Relaxed surfaces of Au5Pt4 (I4/mmm)

Miller indices refer to the conventional cell with roughly a = 2.8 Å, c = 36.5 Å. A slab's termination, or an adsorbate's site, needn't be the most stable one. Unless it was free, the lattice is the bulk crystal's, which may come from another functional.

A (001) slab (5 Au and 4 Pt atoms), relaxed in r2SCAN+rVV10 with the first 4 atoms held:
9
Lattice="2.8298 0 0 0 2.8298 0 0 0 30.3542" pbc="T T F"
Au 0 0 11.361
Pt 1.415 1.415 13.397
Pt 0 0 15.298
Pt 1.415 1.415 17.187
Au 0 0 7.127
Au 1.415 1.415 9.237
Pt 0 0 19.082
Au 1.415 1.415 21.127
Au 0 0 23.237

A (109) slab (25 Au and 20 Pt atoms), relaxed in r2SCAN+rVV10 with the first 9 atoms held:
45
Lattice="2.8298 0 0 -1.4149 22.2659 0 0 0 23.7325" pbc="T T F"
Pt 1.415 4.22 11.826
Pt 0 6.589 11.753
Au 1.415 9.068 11.756
Au 0 11.617 11.808
Pt 0 1.862 11.907
Au 1.415 14.174 11.866
Au 0 16.731 11.924
Au 1.415 19.28 11.976
Pt 0 21.759 11.98
Au 1.415 12.221 7.031
Au 0 14.823 7.098
Pt 1.415 7.394 7.17
Pt 0 9.714 7.188
Au 1.415 17.417 7.172
Au 0 19.988 7.213
Au 0 0.276 7.25
Pt 0 5.07 7.254
Pt 1.415 2.728 7.393
Pt 1.415 5.825 9.523
Pt 0 8.176 9.48
Au 1.415 10.696 9.451
Au 0 13.231 9.464
Au 1.415 15.784 9.528
Pt 0 3.476 9.622
Au 0 18.35 9.593
Au 1.415 20.902 9.632
Pt 1.415 1.094 9.672
Pt 1.415 2.606 14.111
Pt 0 4.988 14.06
Au 1.415 7.446 14.1
Au 0 9.998 14.139
Pt 0 0.257 14.209
Au 1.415 12.564 14.204
Au 0 15.117 14.268
Au 1.415 17.652 14.282
Pt 0 20.171 14.253
Pt 0 3.354 16.339
Pt 1.415 1.012 16.479
Au 1.415 5.806 16.482
Au 0 8.36 16.52
Pt 0 18.634 16.545
Au 1.415 10.931 16.56
Au 0 13.525 16.635
Pt 1.415 20.954 16.562
Au 1.415 16.127 16.701

A (001) slab (20 Au and 16 Pt atoms), relaxed in r2SCAN+rVV10:
36
Lattice="2.8298 0 0 0 11.3192 0 0 0 32.4851" pbc="T T F"
Au 0 8.509 7.281
Au 0 11.308 7.284
Au 1.415 1.52 9.159
Au 1.415 4.246 9.205
Au 1.415 6.973 9.154
Au 1.415 9.905 9.358
Au 0 2.823 11.321
Au 0 5.67 11.318
Au 0 0.016 11.393
Au 0 8.477 11.393
Pt 1.415 1.429 13.399
Pt 1.415 4.247 13.367
Pt 1.415 7.062 13.395
Pt 1.415 9.906 13.432
Pt 0 0.006 15.307
Pt 0 2.841 15.291
Pt 0 5.655 15.29
Pt 0 8.476 15.306
Pt 1.415 1.409 17.178
Pt 1.415 4.258 17.179
Pt 1.415 7.079 17.195
Pt 1.415 9.893 17.194
Pt 0 2.828 19.053
Pt 0 5.672 19.091
Pt 0 8.487 19.118
Pt 0 11.305 19.086
Au 1.415 1.399 21.092
Au 1.415 4.257 21.092
Au 1.415 7.064 21.167
Au 1.415 9.911 21.164
Au 0 2.829 23.127
Au 0 5.761 23.331
Au 0 8.488 23.28
Au 0 11.214 23.326
Au 1.415 1.426 25.201
Au 1.415 4.225 25.204

A (107) slab (25 Au and 20 Pt atoms), relaxed in r2SCAN+rVV10 with the first 16 atoms held:
45
Lattice="2.8298 0 0 -1.4149 20.7776 0 0 0 26.3845" pbc="T T F"
Pt 1.415 8.184 11.131
Pt 0 5.849 11.474
Pt 1.415 3.503 11.812
Au 0 1.04 12.085
Au 0 19.278 12.318
Au 1.415 16.731 12.546
Au 0 14.183 12.774
Au 1.415 11.645 13.007
Pt 0 9.181 13.281
Pt 1.415 6.835 13.618
Pt 0 4.5 13.962
Pt 1.415 2.154 14.299
Au 1.415 20.468 14.573
Au 0 17.93 14.806
Au 1.415 15.382 15.034
Au 0 12.834 15.262
Au 0 3.624 7.226
Au 1.415 1.104 7.273
Au 1.415 19.371 7.501
Au 0 16.83 7.718
Au 1.415 14.275 7.944
Pt 0 11.833 8.382
Pt 1.415 9.542 8.622
Pt 0 7.261 8.936
Pt 1.415 4.947 9.267
Au 0 2.383 9.647
Au 0 20.6 9.82
Au 1.415 18.058 10.045
Au 0 15.528 10.263
Au 1.415 13.015 10.535
Pt 0 10.519 10.843
Au 1.415 10.333 15.521
Pt 0 7.917 15.75
Pt 1.415 5.575 16.061
Pt 0 3.25 16.401
Pt 1.415 0.876 16.649
Au 1.415 18.935 17.251
Au 0 16.447 17.361
Au 1.415 13.973 17.603
Au 0 11.508 17.869
Au 1.415 9.045 18.104
Pt 0 6.64 18.19
Pt 1.415 4.362 18.574
Pt 0 2.112 18.886
Pt 0 20.615 19.001

A (105) slab (20 Au and 16 Pt atoms), relaxed in r2SCAN+rVV10:
36
Lattice="2.8298 0 0 -1.4149 19.5873 0 0 0 24.3428" pbc="T T F"
Au 0 3.871 7.206
Au 1.415 1.447 7.555
Pt 0 11.922 7.582
Pt 1.415 9.701 8.021
Au 1.415 18.664 8.089
Pt 0 7.531 8.591
Au 0 16.291 8.587
Au 1.415 13.855 8.974
Pt 1.415 5.291 9.135
Au 0 2.857 9.817
Pt 0 11.208 10.063
Au 1.415 0.418 10.332
Pt 1.415 8.871 10.636
Au 1.415 17.591 10.87
Pt 0 6.555 11.164
Au 0 15.12 11.249
Pt 1.415 4.248 11.794
Au 1.415 12.732 11.886
Au 0 1.745 12.457
Pt 0 10.229 12.549
Au 0 18.944 13.094
Pt 1.415 7.922 13.178
Au 1.415 16.473 13.473
Pt 0 5.606 13.707
Au 0 14.059 14.01
Pt 1.415 3.269 14.28
Au 1.415 11.62 14.526
Pt 0 9.186 15.208
Au 0 0.622 15.369
Pt 1.415 6.946 15.752
Au 0 17.773 15.756
Pt 0 4.776 16.321
Au 1.415 15.4 16.254
Pt 1.415 2.555 16.761
Au 0 13.03 16.788
Au 1.415 10.606 17.137
